Relaxed surfaces of Li13Nb16O32 (P-3m1)

Miller indices refer to the conventional cell with roughly a = 5.8 Å, c = 20.9 Å. A slab's termination, or an adsorbate's site, needn't be the most stable one. Unless it was free, the lattice is the bulk crystal's, which may come from another functional.

A (0001) slab (26 Li, 32 Nb and 64 O atoms), relaxed in r2SCAN:
122
Lattice="5.8426 0 0 0 10.1197 0 0 0 35.6529" pbc="T T F"
Li 0 0.004 7.667
O 0 1.62 8.795
O 1.45 4.202 8.827
O 4.393 4.202 8.827
O 0 6.754 8.834
O 2.921 6.758 8.821
O 1.405 9.313 8.792
O 4.438 9.313 8.792
O 2.921 1.674 8.855
Nb 1.483 0.847 10.039
Nb 4.359 0.847 10.039
Nb 0 3.356 9.98
Nb 2.921 3.395 9.993
Nb 1.473 5.912 9.985
Nb 4.37 5.912 9.985
Nb 0 8.402 10.03
Nb 2.921 8.449 9.984
O 0 1.69 11.339
O 1.454 4.216 11.318
O 4.389 4.216 11.318
O 0 6.728 11.334
O 2.921 6.755 11.32
O 1.463 9.272 11.337
O 4.379 9.272 11.337
O 2.921 1.703 11.354
Li 0 -0.001 12.603
Li 1.458 2.543 12.595
Li 4.384 2.543 12.595
Li 0 5.059 12.577
Li 2.921 5.062 12.588
Li 1.47 7.584 12.591
Li 4.373 7.584 12.591
Li 2.921 10.107 12.609
O 1.46 0.842 13.913
O 4.382 0.842 13.913
O 0 3.373 13.911
O 2.921 3.375 13.912
O 1.462 5.903 13.911
O 4.381 5.903 13.911
O 0 8.434 13.912
O 2.921 8.433 13.912
Nb 0 1.687 15.223
Nb 2.921 1.687 15.223
Nb 1.461 4.217 15.221
Nb 4.382 4.217 15.221
Nb 0 6.746 15.221
Nb 2.921 6.746 15.223
Nb 1.46 9.276 15.224
Nb 4.382 9.276 15.224
O 1.461 0.844 16.541
O 4.382 0.844 16.541
O 0 3.374 16.539
O 2.921 3.374 16.539
O 1.46 5.903 16.539
O 4.382 5.903 16.539
O 0 8.432 16.541
O 2.921 8.433 16.541
Li 0 0.001 17.828
Li 2.921 0 17.828
Li 1.461 2.53 17.826
Li 4.382 2.53 17.826
Li 0 5.06 17.825
Li 2.921 5.059 17.825
Li 1.461 7.59 17.826
Li 4.382 7.59 17.826
O 0 1.686 19.114
O 2.921 1.686 19.114
O 1.461 4.216 19.112
O 4.382 4.216 19.112
O 0 6.747 19.112
O 2.921 6.747 19.112
O 1.461 9.277 19.114
O 4.382 9.277 19.114
Nb 1.461 0.843 20.431
Nb 4.382 0.843 20.431
Nb 0 3.373 20.43
Nb 2.921 3.373 20.43
Nb 1.461 5.903 20.429
Nb 4.382 5.903 20.429
Nb 0 8.433 20.43
Nb 2.921 8.433 20.432
O 0 1.685 21.741
O 2.921 1.687 21.742
O 1.461 4.218 21.74
O 4.382 4.218 21.74
O 0 6.747 21.741
O 2.921 6.746 21.74
O 1.459 9.276 21.742
O 4.383 9.276 21.742
Li 0 5.072 23.044
Li 2.921 0.001 23.076
Li 1.463 2.517 23.058
Li 4.38 2.517 23.058
Li 2.921 5.061 23.05
Li 1.451 7.596 23.062
Li 4.391 7.596 23.062
Li 0 10.118 23.065
O 1.467 0.844 24.335
O 4.375 0.844 24.335
O 0 3.357 24.299
O 2.921 3.37 24.314
O 1.458 5.907 24.316
O 4.385 5.907 24.316
O 0 8.425 24.333
O 2.921 8.451 24.319
Nb 1.438 4.213 25.614
Nb 4.405 4.213 25.614
Nb 2.921 6.777 25.623
Nb 0 1.665 25.66
Nb 2.921 1.704 25.673
Nb 0 6.731 25.669
Nb 1.448 9.268 25.668
Nb 4.394 9.268 25.668
O 1.471 0.858 26.826
O 4.371 0.858 26.826
O 0 3.386 26.798
O 0 8.422 26.832
O 2.921 8.426 26.819
O 2.921 3.44 26.858
O 1.516 5.867 26.861
O 4.326 5.867 26.861
Li 2.921 5.056 27.986

A (10-10) slab (39 Li, 48 Nb and 96 O atoms), relaxed in r2SCAN with the first 85 atoms held:
183
Lattice="5.8426 0 0 0 20.8729 0 0 0 30.814" pbc="T T F"
Nb 0 18.242 12.45
O 0 1.419 12.512
O 2.921 1.475 12.461
O 0 3.938 12.453
O 2.921 3.964 12.461
Nb 0 7.834 12.461
Nb 2.921 7.832 12.461
O 0 11.722 12.461
O 2.921 11.722 12.461
O 0 14.35 12.463
O 2.921 14.35 12.461
Nb 2.921 18.292 12.461
Nb 1.47 2.63 13.299
Nb 4.372 2.63 13.299
O 1.459 6.523 13.305
O 4.383 6.523 13.305
O 1.461 9.151 13.304
O 4.382 9.151 13.304
Nb 1.46 13.039 13.304
Nb 4.382 13.039 13.304
O 1.467 16.935 13.3
O 4.375 16.935 13.3
O 1.416 19.453 13.33
O 4.426 19.453 13.33
Li 0 0 14.148
Li 0 5.21 14.148
Li 0 10.436 14.148
Li 2.921 10.436 14.148
Li 0 15.663 14.148
Li 2.921 15.669 14.138
Li 2.921 5.204 14.157
O 1.416 1.419 14.965
O 4.426 1.419 14.965
O 1.467 3.938 14.995
O 4.375 3.938 14.995
Nb 1.46 7.834 14.991
Nb 4.382 7.834 14.991
O 1.461 11.722 14.991
O 4.382 11.722 14.991
O 1.459 14.35 14.99
O 4.383 14.35 14.99
Nb 1.47 18.242 14.996
Nb 4.372 18.242 14.996
Nb 0 2.63 15.845
Nb 2.921 2.581 15.834
O 0 6.523 15.833
O 2.921 6.523 15.834
O 0 9.151 15.834
O 2.921 9.151 15.834
Nb 0 13.039 15.834
Nb 2.921 13.041 15.834
O 0 16.935 15.842
O 2.921 16.909 15.834
O 2.921 19.398 15.834
O 0 19.453 15.783
Li 1.469 5.204 16.673
Li 4.374 5.204 16.673
Li 1.461 10.436 16.677
Li 4.382 10.436 16.677
Li 1.453 15.669 16.682
Li 4.39 15.669 16.682
O 0 1.475 17.521
O 2.921 3.938 17.513
O 0 3.964 17.521
Nb 0 7.832 17.521
Nb 2.921 7.834 17.521
O 0 11.722 17.521
O 2.921 11.722 17.52
O 2.921 14.35 17.522
O 0 14.35 17.521
Nb 2.921 18.242 17.51
Nb 0 18.292 17.521
O 2.921 1.419 17.572
Nb 1.451 2.63 18.359
Nb 4.392 2.63 18.359
O 1.462 6.523 18.365
O 4.381 6.523 18.365
O 1.46 9.151 18.364
O 4.382 9.151 18.364
Nb 1.461 13.039 18.364
Nb 4.382 13.039 18.364
O 1.454 16.935 18.36
O 4.388 16.935 18.36
O 1.505 19.453 18.39
O 4.337 19.453 18.39
Nb 0 7.843 7.531
Nb 2.921 7.846 7.529
Nb 0 18.047 7.485
Nb 2.921 18.023 7.47
O 1.48 19.299 8.068
O 4.363 19.299 8.068
O 1.457 16.769 8.234
O 4.386 16.769 8.234
O 1.463 6.532 8.265
O 4.38 6.532 8.265
O 1.46 9.162 8.269
O 4.382 9.162 8.269
Li 0 5.118 9.305
Li 2.921 5.15 9.282
Li 0 10.507 9.276
Li 2.921 10.507 9.276
Li 0 15.514 9.292
Li 2.921 15.52 9.301
Li 2.921 0.147 9.698
Nb 1.453 18.178 9.93
Nb 4.389 18.178 9.93
O 1.516 1.467 10.01
O 4.326 1.467 10.01
Nb 1.461 7.839 9.956
Nb 4.382 7.839 9.956
O 1.46 11.711 10.039
O 4.382 11.711 10.039
O 1.462 14.327 10.037
O 4.381 14.327 10.037
O 1.443 3.971 10.056
O 4.4 3.971 10.056
Nb 0 2.548 10.713
Nb 2.921 2.659 10.734
O 0 19.373 10.701
O 2.921 19.421 10.669
O 0 6.546 10.784
O 2.921 6.545 10.781
O 0 9.141 10.789
O 2.921 9.141 10.789
Nb 0 13.028 10.772
Nb 2.921 13.027 10.771
O 0 16.881 10.785
O 2.921 16.911 10.795
Li 1.461 10.476 11.645
Li 4.382 10.476 11.645
Li 1.443 5.151 11.659
Li 4.399 5.151 11.659
Li 1.466 15.624 11.661
Li 4.376 15.624 11.661
Li 2.921 20.862 19.121
Li 0 5.247 19.169
Li 2.921 5.246 19.164
Li 0 10.393 19.18
Li 2.921 10.393 19.18
Li 0 15.727 19.151
Li 2.921 15.731 19.17
O 1.46 11.732 20.036
O 4.382 11.732 20.036
O 1.464 14.329 20.041
O 4.379 14.329 20.041
O 1.493 1.435 20.085
O 4.349 1.435 20.085
O 1.455 3.952 20.051
O 4.387 3.952 20.051
Nb 1.461 7.841 20.054
Nb 4.382 7.841 20.054
Nb 1.399 18.301 20.14
Nb 4.444 18.301 20.14
O 2.921 19.456 20.604
O 0 6.539 20.787
O 2.921 6.537 20.786
O 0 9.157 20.788
O 2.921 9.157 20.788
O 0 16.855 20.779
O 2.921 16.957 20.752
Nb 0 2.625 20.877
Nb 2.921 2.662 20.892
Nb 0 13.035 20.869
Nb 2.921 13.033 20.869
O 0 19.33 20.959
Li 1.455 5.335 21.517
Li 4.387 5.335 21.517
Li 1.459 10.364 21.549
Li 4.383 10.364 21.549
Li 1.459 15.724 21.534
Li 4.384 15.724 21.534
O 0 4.069 22.572
O 2.921 4.078 22.596
O 0 11.713 22.555
O 2.921 11.713 22.556
O 0 14.343 22.559
O 2.921 14.349 22.554
O 0 1.565 22.799
O 2.921 1.574 22.815
Nb 1.455 2.817 23.344
Nb 4.388 2.817 23.344
Nb 1.461 13.032 23.293
Nb 4.382 13.032 23.293

A (0001) slab (13 Li, 16 Nb and 32 O atoms), relaxed in r2SCAN with the first 32 atoms held:
61
Lattice="5.8426 0 0 -2.9213 5.0599 0 0 0 34.2335" pbc="T T F"
Li 0 0 12.6
Li -1.453 2.535 12.594
Li 1.453 2.535 12.594
Li 0 5.051 12.594
O 1.459 0.842 13.913
O 4.383 0.842 13.913
O 0 3.373 13.913
O 2.921 3.375 13.913
Nb 0 1.686 15.224
Nb 2.921 1.687 15.222
Nb -1.461 4.217 15.224
Nb 1.461 4.217 15.224
O 1.461 0.843 16.541
O 4.382 0.843 16.541
O 0 3.373 16.541
O 2.921 3.373 16.541
Li 0 0 17.826
Li 2.921 0 17.826
Li -1.461 2.53 17.826
Li 1.461 2.53 17.826
O 0 1.687 19.112
O 2.921 1.687 19.112
O -1.46 4.216 19.112
O 1.46 4.216 19.112
Nb 1.46 0.843 20.429
Nb 4.382 0.843 20.429
Nb 0 3.373 20.431
Nb 2.921 3.373 20.429
O 0 1.685 21.74
O 2.921 1.687 21.74
O -1.462 4.217 21.74
O 1.462 4.217 21.74
Li 0 0 7.723
O 0 1.634 8.767
O 2.921 1.687 8.841
O -1.506 4.243 8.767
O 1.506 4.243 8.767
Nb 1.472 0.85 10.029
Nb 4.37 0.85 10.029
Nb 0 3.373 9.966
Nb 2.921 3.36 10.029
O 0 1.698 11.327
O -1.451 4.211 11.327
O 1.451 4.211 11.327
O 2.921 1.687 11.357
Li 0 0 23.062
Li 2.921 0.001 23.061
Li 1.462 2.529 23.061
Li 4.381 2.529 23.061
O 1.461 0.843 24.319
O 4.382 0.843 24.319
O 0 3.373 24.319
O 2.921 3.373 24.319
Nb 0 1.687 25.655
Nb 2.921 1.687 25.656
Nb -1.461 4.216 25.655
Nb 1.461 4.216 25.655
O 1.461 0.843 26.803
O 4.382 0.843 26.803
O 0 3.373 26.803
O 2.921 3.373 26.803

A (10-11) slab (39 Li, 48 Nb and 96 O atoms), relaxed in r2SCAN with the first 71 atoms held:
183
Lattice="5.8426 0 0 2.9213 21.4774 0 0 0 29.5323" pbc="T T F"
Nb 5.843 0.918 12.096
Nb 2.921 0.964 12.118
Nb 4.382 11.679 12.101
Nb 7.303 11.679 12.101
Li 2.921 8.951 12.307
Li 5.843 8.951 12.307
Nb 1.461 6.223 12.514
Nb 4.382 6.223 12.514
Nb 2.921 16.937 12.497
Nb 5.843 16.983 12.519
O 5.843 4.75 13.025
O 2.921 4.75 13.023
O 4.388 15.466 13.015
O 7.297 15.466 13.015
O 1.46 10.001 13.43
O 4.382 10.001 13.43
Li 1.453 3.27 13.529
Li 4.39 3.27 13.529
Li 2.921 14.03 13.539
Li 5.843 14.038 13.531
O 2.921 20.858 13.511
O 5.843 20.924 13.475
O 2.921 7.304 13.644
O 5.843 7.304 13.644
O 4.337 17.906 13.637
O 7.348 17.906 13.637
O 5.843 1.842 14.047
O 4.381 12.555 14.048
O 7.305 12.555 14.048
O 2.921 1.866 14.061
Nb 1.47 0.372 14.561
Nb 4.372 0.372 14.561
Nb 2.921 11.083 14.559
Nb 5.843 11.084 14.56
Li 1.461 8.355 14.766
Li 4.382 8.355 14.766
Li 2.921 19.093 14.766
Nb 2.921 5.625 14.972
Nb 5.843 5.627 14.973
Nb 4.392 16.337 14.971
Nb 7.294 16.337 14.971
O 1.459 4.154 15.484
O 4.383 4.154 15.484
O 5.843 14.843 15.471
O 2.921 14.867 15.485
O 2.921 9.405 15.889
O 5.843 9.406 15.888
O 4.337 20.28 15.895
O 7.348 20.28 15.895
Li 2.921 2.671 16.001
Li 5.843 2.679 15.994
Li 4.374 13.439 16.003
Li 7.311 13.439 16.003
O 2.921 17.329 16.021
O 1.461 6.708 16.102
O 4.382 6.708 16.102
O 5.843 17.262 16.058
O 1.467 1.244 16.517
O 4.375 1.244 16.517
O 2.921 11.959 16.508
O 5.843 11.959 16.509
Nb 1.46 10.487 17.019
Nb 4.382 10.487 17.019
Nb 2.921 21.25 17.036
Nb 5.843 21.204 17.013
Li 2.921 7.759 17.225
Li 5.843 7.759 17.225
Nb 1.46 5.031 17.431
Nb 4.382 5.031 17.431
Nb 5.843 15.745 17.414
Nb 2.921 15.791 17.437
Nb 5.843 17.955 7.625
Nb 1.443 7.293 7.68
Nb 4.399 7.293 7.68
Nb 2.921 17.992 7.66
Li 2.921 10.277 7.83
O 2.921 5.861 8.134
O 5.843 5.858 8.139
O 4.373 16.558 8.05
O 7.312 16.558 8.05
O 5.843 0.724 8.462
O 4.415 19.047 8.541
O 7.27 19.047 8.541
O 5.843 8.404 8.681
O 2.921 8.471 8.667
O 4.33 11.189 8.661
O 7.356 11.189 8.661
O 2.921 0.518 8.763
Li 1.466 4.353 8.793
Li 4.376 4.353 8.793
Li 2.921 15.046 8.778
Li 5.843 15.038 8.798
O 4.391 13.723 9.233
O 7.295 13.723 9.233
O 2.921 2.974 9.255
O 5.843 3.08 9.256
Nb 1.398 1.531 9.516
Nb 4.445 1.531 9.516
Nb 5.843 12.256 9.608
Nb 2.921 12.297 9.662
Li 1.396 9.608 9.825
Li 4.447 9.608 9.825
Li 5.843 20.316 9.942
Nb 4.378 17.492 10.048
Nb 7.307 17.492 10.048
Nb 2.921 6.808 10.058
Nb 5.843 6.782 10.076
O 1.467 5.35 10.587
O 4.376 5.35 10.587
O 2.921 16.025 10.554
O 5.843 16.049 10.572
O 1.528 0.03 10.914
O 4.315 0.03 10.914
O 2.921 10.612 10.994
O 5.843 10.6 10.968
O 5.843 18.531 11.041
Li 2.921 3.8 11.086
Li 5.843 3.788 11.107
Li 4.396 14.576 11.104
Li 7.29 14.576 11.104
O 2.921 18.462 11.082
O 1.456 7.886 11.168
O 4.386 7.886 11.168
O 1.466 2.41 11.563
O 4.377 2.41 11.563
O 2.921 13.143 11.609
O 5.843 13.127 11.574
O 2.921 3.566 17.925
O 5.843 3.582 17.957
O 4.387 14.299 17.97
O 7.298 14.299 17.97
Li 1.455 2.133 18.429
Li 4.388 2.133 18.429
O 1.457 8.823 18.364
O 4.385 8.823 18.364
Li 2.921 12.913 18.427
Li 5.843 12.917 18.446
O 2.921 19.725 18.45
O 2.921 6.097 18.538
O 5.843 19.656 18.492
O 5.843 6.11 18.564
O 4.449 16.68 18.617
O 7.237 16.68 18.617
O 4.382 11.359 18.946
O 7.303 11.359 18.946
O 2.921 0.66 18.962
O 5.843 0.684 18.977
Nb 2.921 9.903 19.475
Nb 5.843 9.925 19.455
Nb 4.378 20.694 19.485
Nb 7.307 20.694 19.485
Li 5.843 17.868 19.589
Li 1.397 7.101 19.707
Li 4.446 7.101 19.707
Nb 2.921 4.413 19.871
Nb 5.843 4.452 19.923
Nb 4.32 15.178 20.016
Nb 7.365 15.178 20.016
O 1.455 2.986 20.299
O 4.388 2.986 20.299
O 2.921 13.63 20.278
O 5.843 13.735 20.277
Li 2.921 1.664 20.741
Li 5.843 1.67 20.746
Li 4.375 12.355 20.74
Li 7.31 12.355 20.74
O 5.843 16.191 20.77
O 1.512 5.521 20.871
O 4.33 5.521 20.871
O 2.921 8.238 20.864
O 5.843 8.305 20.852
O 4.415 19.14 20.99
O 7.27 19.14 20.99
O 2.921 15.986 21.069
O 2.921 10.84 21.403
O 5.843 10.858 21.39
O 1.453 0.15 21.482
O 4.39 0.15 21.482
Li 2.921 6.434 21.703
Nb 1.444 9.416 21.852
Nb 4.399 9.416 21.852
Nb 2.921 20.195 21.871
Nb 5.843 20.231 21.907

A (10-10) slab (39 Li, 48 Nb and 96 O atoms), relaxed in r2SCAN with the first 91 atoms held:
183
Lattice="5.8426 0 0 0 20.8729 0 0 0 31.651" pbc="T T F"
O 1.505 1.419 12.424
O 4.337 1.419 12.424
Nb 1.461 7.834 12.45
Nb 4.382 7.834 12.45
O 1.462 14.35 12.449
O 4.381 14.35 12.449
O 1.454 3.938 12.454
O 4.388 3.938 12.454
O 1.46 11.722 12.45
O 4.382 11.722 12.45
Nb 1.451 18.242 12.455
Nb 4.392 18.242 12.455
O 2.921 19.453 13.242
Nb 0 2.581 13.293
Nb 2.921 2.63 13.304
O 0 6.523 13.293
O 2.921 6.523 13.292
O 0 9.151 13.293
O 2.921 9.151 13.294
Nb 0 13.041 13.293
Nb 2.921 13.039 13.293
O 0 16.909 13.293
O 2.921 16.935 13.301
O 0 19.398 13.293
Li 1.453 5.204 14.132
Li 4.39 5.204 14.132
Li 1.461 10.436 14.137
Li 4.382 10.436 14.137
Li 1.469 15.669 14.141
Li 4.374 15.669 14.141
O 0 1.419 15.031
O 2.921 1.475 14.98
O 0 3.938 14.972
O 2.921 3.964 14.98
Nb 0 7.834 14.98
Nb 2.921 7.832 14.98
O 0 11.722 14.98
O 2.921 11.722 14.98
O 0 14.35 14.982
O 2.921 14.35 14.98
Nb 0 18.242 14.969
Nb 2.921 18.292 14.98
Nb 1.47 2.63 15.818
Nb 4.372 2.63 15.818
O 1.459 6.523 15.824
O 4.383 6.523 15.824
O 1.461 9.151 15.823
O 4.382 9.151 15.823
Nb 1.46 13.039 15.823
Nb 4.382 13.039 15.823
O 1.467 16.935 15.819
O 4.375 16.935 15.819
O 1.416 19.453 15.849
O 4.426 19.453 15.849
Li 0 0 16.667
Li 0 5.21 16.667
Li 2.921 5.204 16.676
Li 0 10.436 16.667
Li 2.921 10.436 16.667
Li 0 15.663 16.667
Li 2.921 15.669 16.657
O 1.416 1.419 17.484
O 4.426 1.419 17.484
O 1.467 3.938 17.514
O 4.375 3.938 17.514
Nb 1.46 7.834 17.51
Nb 4.382 7.834 17.51
O 1.461 11.722 17.51
O 4.382 11.722 17.51
O 1.459 14.35 17.509
O 4.383 14.35 17.509
Nb 1.47 18.242 17.515
Nb 4.372 18.242 17.515
O 0 19.453 18.302
Nb 0 2.63 18.364
Nb 2.921 2.581 18.353
O 0 6.523 18.352
O 2.921 6.523 18.353
O 0 9.151 18.353
O 2.921 9.151 18.353
Nb 0 13.039 18.353
Nb 2.921 13.041 18.353
O 0 16.935 18.361
O 2.921 16.909 18.353
O 2.921 19.398 18.353
Li 1.469 5.204 19.192
Li 4.374 5.204 19.192
Li 1.461 10.436 19.196
Li 4.382 10.436 19.196
Li 1.453 15.669 19.201
Li 4.39 15.669 19.201
Nb 1.46 7.825 7.518
Nb 4.382 7.825 7.518
O 0 9.141 8.25
O 2.921 9.141 8.249
O 0 6.516 8.254
O 2.921 6.511 8.258
Li 1.459 5.145 9.279
Li 4.383 5.145 9.279
Li 1.46 10.511 9.253
Li 4.382 10.511 9.253
O 0 1.526 9.882
Nb 0 7.83 9.945
Nb 2.921 7.832 9.945
O 0 4.007 10.03
O 0 11.689 10.022
O 2.921 11.69 10.022
Nb 2.921 18.22 9.998
Nb 0 18.27 10.025
O 2.921 3.921 10.056
O 0 14.219 10.084
O 2.921 14.222 10.086
O 2.921 1.411 10.181
Nb 1.407 2.581 10.68
Nb 4.435 2.581 10.68
Nb 1.461 13.027 10.721
Nb 4.382 13.027 10.721
O 1.449 16.959 10.701
O 4.393 16.959 10.701
O 1.496 19.476 10.67
O 4.347 19.476 10.67
O 1.464 6.538 10.775
O 4.379 6.538 10.775
O 1.46 9.13 10.772
O 4.382 9.13 10.772
Li 0 15.569 11.45
Li 2.921 15.561 11.464
Li 2.921 5.148 11.647
Li 0 10.489 11.632
Li 2.921 10.489 11.631
Li 2.921 0.076 11.737
Li 0 5.147 11.662
O 2.921 3.944 20.032
O 0 3.972 20.042
Nb 0 7.832 20.038
Nb 2.921 7.834 20.039
O 0 11.726 20.017
O 2.921 11.726 20.016
Nb 2.921 18.255 19.985
O 0 1.478 20.097
O 0 14.347 20.057
O 2.921 14.346 20.058
Nb 0 18.284 20.052
O 2.921 1.42 20.154
O 1.462 6.528 20.78
O 4.38 6.528 20.78
O 1.46 9.146 20.772
O 4.382 9.146 20.772
Nb 1.457 2.66 20.879
Nb 4.386 2.66 20.879
Nb 1.461 13.015 20.873
Nb 4.381 13.015 20.873
O 1.468 16.957 20.903
O 4.374 16.957 20.903
O 1.519 19.438 20.969
O 4.323 19.438 20.969
Li 0 5.34 21.536
Li 2.921 5.339 21.526
Li 0 10.335 21.54
Li 2.921 10.335 21.539
Li 0 15.72 21.617
Li 2.921 15.725 21.619
Li 2.921 20.823 21.65
O 1.459 11.625 22.514
O 4.383 11.625 22.514
O 1.452 4.04 22.596
O 4.39 4.04 22.596
O 1.467 14.282 22.626
O 4.376 14.282 22.626
O 1.494 1.501 22.704
O 4.348 1.501 22.704
Nb 1.407 18.3 22.659
Nb 4.436 18.3 22.659
O 2.921 19.457 23.185
Nb 0 2.737 23.315
Nb 2.921 2.78 23.342
Nb 0 12.905 23.319
Nb 2.921 12.9 23.32
O 0 16.822 23.29
O 2.921 16.919 23.283
O 0 19.315 23.501
Li 1.474 15.794 23.821
Li 4.369 15.794 23.821

A (10-12) slab (39 Li, 48 Nb and 96 O atoms), relaxed in r2SCAN with the first 91 atoms held:
183
Lattice="5.8426 0 0 0 23.1967 0 0 0 30.282" pbc="T T F"
O 1.461 10.18 11.908
O 4.382 10.18 11.908
O 1.505 21.91 11.943
O 4.337 21.91 11.943
Nb 0 5.576 12.487
Nb 2.921 5.577 12.488
Nb 0 17.156 12.466
Nb 2.921 17.196 12.498
O 1.462 4.03 12.676
O 4.381 4.03 12.676
O 1.467 15.608 12.661
O 4.375 15.608 12.661
Li 0 2.471 12.867
Li 2.921 2.481 12.861
Li 1.461 8.287 12.865
Li 4.382 8.287 12.865
Li 0 14.094 12.868
Li 2.921 14.104 12.862
O 1.454 0.967 13.068
O 4.388 0.967 13.068
O 1.459 12.545 13.053
O 4.383 12.545 13.053
Nb 0 10.997 13.241
Nb 2.921 10.998 13.242
Nb 0 22.576 13.231
Nb 2.921 22.616 13.263
O 1.46 6.395 13.821
O 4.382 6.395 13.821
O 1.416 17.861 13.786
O 4.426 17.861 13.786
O 0 9.076 14.184
O 2.921 9.076 14.184
O 0 20.773 14.289
O 2.921 20.845 14.267
Nb 1.461 4.474 14.764
Nb 4.382 4.474 14.764
Nb 1.47 16.045 14.757
Nb 4.372 16.045 14.757
O 2.921 2.927 14.95
O 0 14.499 14.947
O 2.921 14.479 14.929
O 0 2.926 14.951
Li 1.453 1.373 15.13
Li 4.39 1.373 15.13
Li 0 7.184 15.141
Li 2.921 7.184 15.141
Li 0 18.782 15.141
Li 1.453 12.994 15.152
Li 4.39 12.994 15.152
O 0 11.441 15.331
O 2.921 11.44 15.332
O 0 23.065 15.335
O 2.921 23.085 15.353
Nb 1.461 9.893 15.518
Nb 4.382 9.893 15.518
Nb 1.47 21.519 15.525
Nb 4.372 21.519 15.525
O 2.921 16.719 16.015
O 0 16.791 15.993
O 0 5.291 16.098
O 2.921 5.291 16.098
O 1.46 7.972 16.461
O 4.382 7.972 16.461
O 1.416 19.702 16.496
O 4.426 19.702 16.496
Nb 0 3.37 17.041
Nb 2.921 3.369 17.04
Nb 2.921 14.948 17.019
Nb 0 14.988 17.051
O 1.459 1.822 17.229
O 4.383 1.822 17.229
O 1.454 13.401 17.214
O 4.388 13.401 17.214
Li 0 0.273 17.414
Li 2.921 0.263 17.42
Li 1.461 6.08 17.417
Li 4.382 6.08 17.417
Li 0 11.896 17.415
Li 2.921 11.887 17.421
O 1.462 10.337 17.606
O 4.381 10.337 17.606
O 1.467 21.956 17.621
O 4.375 21.956 17.621
Nb 0 8.791 17.795
Nb 2.921 8.79 17.794
Nb 0 20.408 17.816
Nb 2.921 20.368 17.784
O 1.505 15.654 18.339
O 4.337 15.654 18.339
O 1.461 4.187 18.374
O 4.382 4.187 18.374
O 1.468 0.939 7.514
O 4.374 0.939 7.514
Nb 0 7.664 7.98
Nb 2.921 7.664 7.98
O 1.46 6.167 8.132
O 4.382 6.167 8.132
Li 0 4.524 8.438
Li 2.921 4.521 8.434
Nb 0 1.617 8.576
Nb 2.921 1.615 8.602
O 1.463 3.153 8.626
O 4.38 3.153 8.626
Li 1.461 10.472 8.76
Li 4.382 10.472 8.76
O 1.461 8.597 9.228
O 4.382 8.597 9.228
O 2.921 19.387 9.569
O 0 11.236 9.727
O 2.921 11.235 9.727
O 2.921 23.014 9.711
O 0 23.079 9.693
Nb 1.461 6.664 10.218
Nb 4.382 6.664 10.218
O 0 16.707 10.338
Nb 1.453 18.264 10.272
Nb 4.39 18.264 10.272
O 0 5.141 10.419
O 2.921 5.141 10.42
O 2.921 16.778 10.366
Li 2.921 21.239 10.502
Li 1.46 3.523 10.572
Li 4.383 3.523 10.572
Li 0 9.375 10.678
Li 2.921 9.375 10.679
Li 1.443 15.093 10.719
Li 4.4 15.093 10.719
O 0 2.088 10.793
O 2.921 2.076 10.783
O 0 13.611 10.869
O 2.921 13.614 10.864
Nb 1.446 0.555 10.984
Nb 4.396 0.555 10.984
Nb 1.461 12.125 10.977
Nb 4.382 12.125 10.977
O 0 19.032 11.395
O 0 7.504 11.54
O 2.921 7.505 11.54
O 0 6.896 18.745
O 2.921 6.896 18.745
O 0 18.516 18.884
Nb 1.461 2.226 19.349
Nb 4.381 2.226 19.349
Nb 1.446 13.812 19.298
Nb 4.396 13.812 19.298
O 0 0.726 19.398
O 2.921 0.722 19.403
O 0 12.278 19.489
O 2.921 12.29 19.499
Li 1.443 22.51 19.57
Li 4.399 22.51 19.57
Li 1.46 10.848 19.711
Li 4.383 10.848 19.711
Li 0 4.832 19.831
Li 2.921 4.833 19.83
Li 2.921 16.32 19.78
O 0 9.231 19.862
O 2.921 9.231 19.861
O 0 20.825 19.947
O 2.921 20.76 19.916
Nb 1.457 19.284 19.997
Nb 4.386 19.284 19.997
Nb 1.461 7.711 20.055
Nb 4.382 7.711 20.055
O 0 3.024 20.44
O 2.921 3.024 20.44
O 0 14.484 20.59
O 2.921 14.549 20.572
O 2.921 18.156 20.7
O 1.461 5.828 21.038
O 4.382 5.828 21.038
O 1.463 11.212 21.658
O 4.38 11.212 21.658
Nb 0 12.75 21.706
Nb 2.921 12.752 21.681
Li 0 9.848 21.846
Li 2.921 9.851 21.85
O 1.46 8.179 22.152
O 4.382 8.179 22.152
Nb 0 6.685 22.261
Nb 2.921 6.685 22.261
O 1.468 13.428 22.768
O 4.374 13.428 22.768
